Relaxed surfaces of Y3N2S (P-3m1)

Miller indices refer to the conventional cell with roughly a = 3.6 Å, c = 9.1 Å. A slab's termination, or an adsorbate's site, needn't be the most stable one. Unless it was free, the lattice is the bulk crystal's, which may come from another functional.

A (01-12) slab (10 N, 5 S and 15 Y atoms), relaxed in r2SCAN:
30
Lattice="3.5658 0 0 0 10.9856 0 0 0 25.9081" pbc="T T F"
S 0 3.694 7.544
Y 1.783 5.897 7.751
N 0 7.421 7.937
Y 1.783 1.566 8.059
Y 1.783 9.283 8.062
N 0 10.981 8.061
S 1.783 5.455 10.34
Y 0 7.586 10.301
N 1.783 1.779 10.382
N 1.783 9.217 10.379
Y 0 3.356 10.529
Y 0 10.979 10.482
Y 1.783 9.349 12.828
N 0 3.498 12.938
Y 1.783 1.736 12.954
S 0 7.229 12.954
N 0 10.96 12.97
Y 1.783 5.109 13.08
Y 0 0.116 15.379
Y 0 3.478 15.426
N 1.783 1.693 15.526
N 1.783 5.241 15.529
Y 0 6.871 15.607
S 1.783 9.003 15.568
Y 1.783 1.906 17.849
N 0 3.476 17.847
Y 1.783 5.175 17.846
N 0 7.037 17.971
Y 1.783 8.56 18.157
S 0 10.764 18.364

A (01-13) slab (20 N, 10 S and 30 Y atoms), relaxed in r2SCAN:
60
Lattice="7.1316 0 0 -1.7829 12.9755 0 0 0 26.1108" pbc="T T F"
S 0 2.744 7.45
Y 1.731 0.975 8.342
Y 5.401 0.975 8.341
N 1.783 12.421 8.64
N 5.348 12.443 8.717
Y 0.013 10.796 9
Y 3.553 10.798 9.002
N 1.782 9.013 9.215
N 5.35 9.01 9.211
Y 0.001 7.466 9.3
Y 3.566 7.476 9.307
S 1.802 5.34 9.555
S 5.33 5.341 9.556
Y 0 3.324 10.234
Y 3.566 3.339 10.352
N 1.774 1.726 10.563
N 5.357 1.725 10.563
Y 3.566 0.002 11.008
Y 5.349 12.963 11.045
N 0.003 11.233 11.3
N 3.563 11.233 11.3
Y 1.781 9.617 11.523
Y 5.351 9.617 11.512
S -0.001 7.556 11.91
S 3.567 7.557 11.918
Y 1.768 5.522 12.423
Y 5.363 5.522 12.425
N 0 3.933 12.644
N 3.566 3.915 12.615
Y 1.783 2.205 13.055
Y 5.349 2.205 13.055
N 0 0.495 13.496
N 3.565 0.476 13.467
Y 0.015 11.863 13.687
Y 3.552 11.863 13.686
S 1.784 9.829 14.201
S 5.347 9.828 14.193
Y 0.001 7.768 14.588
Y 3.564 7.768 14.599
N 1.78 6.152 14.811
N 5.351 6.152 14.81
Y 0 4.408 15.103
Y 3.566 4.422 15.065
N 1.792 2.684 15.548
N 5.34 2.684 15.548
Y 0 1.071 15.759
Y 3.566 1.086 15.877
S -0.019 12.045 16.556
S 3.584 12.044 16.555
Y 1.782 9.919 16.81
Y 5.349 9.909 16.804
N 0.001 8.372 16.896
N 3.565 8.375 16.9
Y 1.77 6.589 17.111
Y 5.361 6.587 17.108
N 3.566 4.942 17.394
N 0 4.964 17.47
Y 1.835 3.434 17.768
Y 5.296 3.435 17.77
S 3.566 1.665 18.661
